Relaxed point defects in Zn5Te4Se (P3m1)

Each is one defect in a periodic cell, named by the atoms that it adds and removes. Nearby atoms may have rearranged, and its site needn't be the most stable one. Unless it was free, the lattice is the bulk crystal's, which may come from another functional.

Sb in place of one Te atom (SbSe8Te31Zn40, charge +1), relaxed in r2SCAN+rVV10:
80
Lattice="8.4617 0 0 4.2309 7.328 0 0 0 34.8023" pbc="T T T"
Zn 4.243 0.033 0.023
Zn 8.474 0.033 0.025
Zn 6.359 3.698 0.025
Zn 10.589 3.698 0.025
Te 2.107 3.645 2.638
Te 6.338 3.645 2.638
Te 4.223 7.309 2.639
Te 8.453 7.309 2.638
Zn 4.213 2.41 3.58
Zn 8.444 2.41 3.582
Zn 6.328 6.074 3.582
Zn 10.56 6.074 3.58
Se 4.229 2.464 6.017
Se 8.459 2.464 6.019
Se 6.343 6.128 6.018
Se 10.576 6.128 6.016
Zn 4.241 0.038 6.717
Zn 8.471 0.039 6.723
Zn 6.356 3.702 6.722
Zn 10.587 3.702 6.72
Te 8.434 7.304 9.349
Te 6.322 3.638 9.355
Te 10.551 3.64 9.353
Te 12.667 7.306 9.356
Zn 4.196 2.406 10.277
Zn 8.429 2.41 10.284
Zn 6.312 6.072 10.275
Zn 10.539 6.073 10.276
Se 4.249 2.45 12.727
Se 8.481 2.456 12.732
Se 6.372 6.122 12.724
Se 10.593 6.119 12.725
Zn 0.035 0.02 13.392
Zn 4.266 0.025 13.417
Zn 2.152 3.691 13.401
Zn 6.374 3.694 13.397
Te 6.344 3.623 16.047
Te 12.679 7.308 16.039
Te 2.116 3.636 16.06
Te 8.44 7.285 16.078
Zn 4.223 2.398 16.978
Zn 8.453 2.4 17.034
Zn 6.298 6.049 16.978
Zn 10.569 6.07 16.983
Sb 8.447 2.439 19.589
Te 4.26 2.461 19.621
Te 6.345 6.123 19.615
Te 10.597 6.143 19.626
Zn 4.247 0.032 20.569
Zn 0.112 0.105 20.619
Zn 2.183 3.74 20.626
Zn 6.486 3.756 20.616
Te 2.101 3.639 23.21
Te 6.325 3.656 23.216
Te 4.23 7.284 23.225
Te 8.454 7.307 23.189
Zn 4.209 2.392 24.164
Zn 8.408 2.385 24.161
Zn 6.338 6.072 24.177
Zn 10.545 6.073 24.165
Te 4.236 2.458 26.774
Te 8.469 2.464 26.772
Te 6.353 6.127 26.784
Te 10.578 6.128 26.774
Zn 4.245 0.033 27.725
Zn 8.477 0.036 27.716
Zn 6.365 3.697 27.718
Zn 10.596 3.7 27.718
Te 2.112 3.65 30.331
Te 6.342 3.649 30.331
Te 4.226 7.315 30.331
Te 8.459 7.315 30.338
Zn 4.217 2.415 31.273
Zn 8.448 2.414 31.272
Zn 6.332 6.079 31.27
Zn 10.565 6.077 31.272
Te 4.233 2.464 33.889
Te 8.464 2.462 33.887
Te 6.348 6.126 33.886
Te 10.58 6.127 33.887

Sb in place of one Te atom (SbSe18Te71Zn90, charge -1), relaxed in r2SCAN+rVV10:
180
Lattice="12.6926 0 0 6.3463 10.9921 0 0 0 34.8023" pbc="T T T"
Zn 4.234 0.03 0.005
Zn 8.466 0.031 0.005
Zn 12.696 0.032 0.007
Zn 6.349 3.694 0.005
Zn 10.58 3.694 0.006
Zn 14.811 3.694 0.006
Zn 8.464 7.358 0.005
Zn 12.695 7.358 0.004
Zn 16.926 7.358 0.004
Te 2.112 3.644 2.635
Te 6.341 3.642 2.633
Te 10.571 3.642 2.635
Te 4.228 7.308 2.633
Te 8.455 7.308 2.634
Te 12.687 7.306 2.632
Te 6.342 10.974 2.636
Te 10.574 10.97 2.634
Te 14.804 10.969 2.634
Zn 4.225 2.415 3.572
Zn 8.454 2.414 3.571
Zn 12.686 2.418 3.573
Zn 6.34 6.079 3.572
Zn 10.569 6.08 3.571
Zn 14.802 6.081 3.571
Zn 8.455 9.744 3.571
Zn 12.687 9.742 3.571
Zn 16.918 9.744 3.572
Se 4.227 2.464 6.018
Se 8.458 2.464 6.017
Se 12.688 2.466 6.018
Se 6.343 6.128 6.017
Se 10.573 6.128 6.017
Se 14.805 6.129 6.017
Se 8.457 9.793 6.017
Se 12.689 9.792 6.016
Se 16.92 9.793 6.017
Zn 4.232 0.033 6.731
Zn 8.463 0.033 6.732
Zn 12.694 0.034 6.735
Zn 6.347 3.698 6.732
Zn 10.577 3.698 6.735
Zn 14.809 3.698 6.734
Zn 8.462 7.362 6.733
Zn 12.694 7.361 6.731
Zn 16.925 7.362 6.733
Te 6.328 3.652 9.358
Te 10.554 3.651 9.362
Te 14.79 3.653 9.361
Te 8.44 7.313 9.359
Te 12.674 7.316 9.357
Te 16.909 7.313 9.359
Te 10.561 10.977 9.358
Te 14.79 10.975 9.358
Te 19.023 10.979 9.363
Zn 4.211 2.423 10.301
Zn 8.436 2.421 10.303
Zn 12.669 2.427 10.306
Zn 6.325 6.087 10.307
Zn 10.555 6.091 10.303
Zn 14.787 6.092 10.303
Zn 8.443 9.751 10.304
Zn 12.672 9.752 10.307
Zn 16.902 9.75 10.303
Se 4.251 2.446 12.734
Se 8.473 2.446 12.736
Se 12.708 2.453 12.736
Se 6.361 6.114 12.743
Se 10.592 6.12 12.736
Se 14.822 6.119 12.736
Se 8.48 9.778 12.736
Se 12.707 9.777 12.744
Se 16.934 9.778 12.735
Zn 0.024 0.014 13.458
Zn 4.255 0.015 13.459
Zn 8.485 0.015 13.459
Zn 2.147 3.684 13.46
Zn 6.371 3.677 13.454
Zn 10.597 3.684 13.46
Zn 4.253 7.346 13.454
Zn 8.486 7.346 13.457
Zn 12.717 7.344 13.461
Te 2.111 3.638 16.071
Te 6.35 3.637 16.08
Te 10.589 3.637 16.071
Te 4.231 7.306 16.08
Te 8.469 7.309 16.084
Te 12.695 7.3 16.089
Te 6.346 10.98 16.069
Te 10.577 10.967 16.088
Te 14.809 10.966 16.088
Zn 4.22 2.422 17.016
Zn 8.473 2.421 17.017
Zn 6.347 6.078 17.008
Zn 10.575 6.066 17.027
Zn 14.81 6.067 17.024
Zn 8.446 9.749 17.024
Zn 12.69 9.738 17.017
Zn 16.935 9.746 17.019
Zn 12.692 2.412 17.109
Te 4.239 2.467 19.638
Te 8.472 2.47 19.64
Sb 12.713 2.459 19.645
Te 6.352 6.129 19.641
Te 10.575 6.104 19.647
Te 14.824 6.11 19.642
Te 8.453 9.792 19.645
Te 12.695 9.779 19.641
Te 16.933 9.787 19.64
Zn 4.228 0.028 20.54
Zn 8.472 0.029 20.538
Zn 12.692 0.103 20.539
Zn 10.667 3.631 20.531
Zn 14.755 3.638 20.533
Zn 6.356 3.678 20.544
Zn 12.701 7.328 20.536
Zn 8.485 7.362 20.542
Zn 16.916 7.36 20.544
Te 2.12 3.641 23.199
Te 6.348 3.635 23.193
Te 10.573 3.642 23.198
Te 4.229 7.306 23.193
Te 8.465 7.304 23.192
Te 12.694 7.299 23.185
Te 6.348 10.96 23.201
Te 10.573 10.971 23.189
Te 14.812 10.969 23.187
Zn 4.221 2.418 24.111
Zn 8.47 2.417 24.109
Zn 12.691 2.411 24.091
Zn 6.345 6.076 24.107
Zn 10.577 6.068 24.107
Zn 14.807 6.068 24.109
Zn 8.453 9.744 24.109
Zn 12.69 9.74 24.098
Zn 16.93 9.746 24.111
Te 12.696 2.466 26.749
Te 12.693 9.797 26.746
Te 4.236 2.46 26.759
Te 8.462 2.461 26.758
Te 6.348 6.128 26.755
Te 10.582 6.133 26.755
Te 14.808 6.134 26.757
Te 8.468 9.79 26.757
Te 16.92 9.79 26.759
Zn 4.234 0.027 27.679
Zn 8.462 0.028 27.679
Zn 12.696 0.032 27.666
Zn 6.35 3.691 27.677
Zn 10.584 3.692 27.667
Zn 14.81 3.692 27.668
Zn 8.467 7.356 27.676
Zn 12.695 7.363 27.677
Zn 16.925 7.357 27.679
Te 2.114 3.638 30.313
Te 6.347 3.638 30.32
Te 10.58 3.638 30.311
Te 4.233 7.303 30.32
Te 8.462 7.303 30.318
Te 12.693 7.304 30.319
Te 6.347 10.968 30.31
Te 10.577 10.967 30.321
Te 14.81 10.967 30.321
Zn 4.227 2.412 31.242
Zn 8.463 2.412 31.243
Zn 12.691 2.41 31.242
Zn 6.346 6.074 31.244
Zn 10.576 6.072 31.242
Zn 14.807 6.073 31.242
Zn 8.458 9.739 31.243
Zn 12.691 9.739 31.244
Zn 16.925 9.74 31.243
Te 4.232 2.466 33.878
Te 8.464 2.467 33.878
Te 12.694 2.467 33.878
Te 6.347 6.13 33.878
Te 10.578 6.129 33.877
Te 14.809 6.13 33.878
Te 8.462 9.795 33.879
Te 12.695 9.795 33.88
Te 16.927 9.795 33.879

Sb in place of one Te atom (SbSe18Te71Zn90, atomic moments summing to 0.6 μB), relaxed in r2SCAN+rVV10:
180
Lattice="12.6926 0 0 6.3463 10.9921 0 0 0 34.8023" pbc="T T T"
Zn 4.236 0.032 0.017
Zn 8.469 0.032 0.017
Zn 12.699 0.032 0.019
Zn 6.353 3.695 0.017
Zn 10.585 3.696 0.018
Zn 14.814 3.696 0.018
Zn 8.469 7.359 0.018
Zn 12.699 7.36 0.016
Zn 16.931 7.359 0.018
Te 2.116 3.649 2.647
Te 6.346 3.646 2.644
Te 10.575 3.649 2.646
Te 4.231 7.312 2.647
Te 8.46 7.313 2.647
Te 12.692 7.311 2.645
Te 6.346 10.979 2.648
Te 10.577 10.975 2.645
Te 14.808 10.974 2.645
Zn 4.228 2.42 3.581
Zn 8.459 2.419 3.58
Zn 12.69 2.424 3.582
Zn 6.344 6.083 3.58
Zn 10.574 6.086 3.58
Zn 14.806 6.086 3.581
Zn 8.459 9.749 3.581
Zn 12.691 9.748 3.579
Zn 16.922 9.749 3.581
Se 4.228 2.47 6.03
Se 8.46 2.47 6.03
Se 12.69 2.47 6.032
Se 6.345 6.134 6.029
Se 10.575 6.134 6.03
Se 14.806 6.134 6.03
Se 8.46 9.798 6.031
Se 12.691 9.798 6.029
Se 16.922 9.798 6.031
Zn 4.232 0.038 6.738
Zn 8.463 0.038 6.736
Zn 12.694 0.038 6.74
Zn 6.347 3.702 6.736
Zn 10.578 3.702 6.74
Zn 14.809 3.702 6.739
Zn 8.463 7.366 6.738
Zn 12.694 7.366 6.736
Zn 16.925 7.365 6.736
Te 6.333 3.657 9.371
Te 10.561 3.658 9.376
Te 14.799 3.66 9.376
Te 8.446 7.318 9.373
Te 12.681 7.322 9.371
Te 16.914 7.319 9.372
Te 10.57 10.982 9.374
Te 14.797 10.984 9.371
Te 19.03 10.984 9.377
Zn 4.218 2.429 10.307
Zn 8.443 2.429 10.307
Zn 12.677 2.434 10.306
Zn 6.331 6.092 10.312
Zn 10.562 6.098 10.306
Zn 14.794 6.099 10.307
Zn 8.452 9.755 10.307
Zn 12.682 9.758 10.312
Zn 16.909 9.757 10.307
Se 4.262 2.458 12.754
Se 8.483 2.459 12.754
Se 12.718 2.461 12.751
Se 6.373 6.125 12.762
Se 10.605 6.127 12.752
Se 14.834 6.127 12.754
Se 8.492 9.788 12.752
Se 12.722 9.79 12.761
Se 16.948 9.786 12.753
Zn 0.036 0.021 13.455
Zn 4.268 0.025 13.455
Zn 8.501 0.027 13.456
Zn 2.155 3.69 13.452
Zn 6.382 3.689 13.455
Zn 10.607 3.692 13.455
Zn 4.265 7.354 13.455
Zn 8.501 7.356 13.453
Zn 12.729 7.354 13.455
Te 2.122 3.644 16.084
Te 6.358 3.642 16.103
Te 10.592 3.645 16.083
Te 4.241 7.317 16.102
Te 8.464 7.312 16.095
Te 12.698 7.307 16.1
Te 6.353 10.982 16.082
Te 10.585 10.97 16.1
Te 14.816 10.973 16.101
Zn 4.229 2.418 17.017
Zn 8.481 2.423 17.022
Zn 6.35 6.082 17.019
Zn 10.573 6.075 17.022
Zn 14.814 6.076 17.016
Zn 12.698 9.745 17.023
Zn 8.453 9.751 17.023
Zn 16.94 9.758 17.027
Zn 12.698 2.419 17.082
Sb 12.718 2.467 19.633
Te 4.243 2.474 19.656
Te 8.535 2.485 19.656
Te 6.374 6.128 19.657
Te 14.831 6.127 19.653
Te 10.597 6.157 19.651
Te 8.5 9.783 19.653
Te 12.743 9.819 19.659
Te 16.994 9.81 19.659
Zn 4.264 0.028 20.585
Zn 8.535 0.042 20.582
Zn 0.1 0.108 20.586
Zn 6.403 3.695 20.589
Zn 10.714 3.735 20.594
Zn 14.804 3.694 20.623
Zn 4.272 7.37 20.589
Zn 8.502 7.367 20.595
Zn 12.722 7.374 20.58
Te 8.487 -0.001 23.215
Te 2.135 3.663 23.238
Te 6.361 3.654 23.216
Te 10.59 3.669 23.226
Te 4.246 7.323 23.218
Te 8.481 7.318 23.225
Te 12.709 7.328 23.215
Te 6.368 10.973 23.222
Te 10.594 10.98 23.218
Zn 4.244 2.42 24.159
Zn 8.481 2.434 24.157
Zn 12.692 2.415 24.15
Zn 6.359 6.094 24.151
Zn 10.594 6.093 24.163
Zn 14.817 6.104 24.16
Zn 8.469 9.755 24.161
Zn 12.713 9.764 24.153
Zn 16.943 9.763 24.158
Te 4.247 2.47 26.785
Te 8.478 2.47 26.783
Te 12.709 2.467 26.779
Te 6.361 6.132 26.779
Te 10.593 6.134 26.79
Te 14.821 6.137 26.786
Te 8.477 9.795 26.788
Te 12.705 9.801 26.783
Te 16.935 9.795 26.785
Zn 4.244 0.032 27.714
Zn 8.475 0.031 27.713
Zn 12.707 0.03 27.711
Zn 6.364 3.695 27.712
Zn 10.595 3.693 27.712
Zn 14.821 3.695 27.71
Zn 4.247 7.358 27.713
Zn 8.476 7.357 27.714
Zn 12.705 7.362 27.714
Te 6.351 3.649 30.337
Te 10.583 3.649 30.339
Te 2.119 3.651 30.337
Te 4.236 7.315 30.339
Te 8.466 7.313 30.339
Te 12.697 7.314 30.339
Te 6.35 10.978 30.338
Te 10.581 10.978 30.34
Te 14.812 10.978 30.339
Zn 4.232 2.422 31.264
Zn 8.464 2.422 31.265
Zn 12.695 2.421 31.265
Zn 6.348 6.085 31.265
Zn 10.579 6.085 31.266
Zn 14.81 6.086 31.265
Zn 8.462 9.749 31.266
Zn 12.694 9.749 31.266
Zn 16.926 9.75 31.266
Te 4.236 2.47 33.891
Te 8.468 2.47 33.892
Te 12.7 2.469 33.893
Te 6.353 6.133 33.892
Te 10.584 6.133 33.892
Te 14.815 6.134 33.892
Te 8.467 9.797 33.893
Te 12.698 9.799 33.893
Te 16.93 9.797 33.893
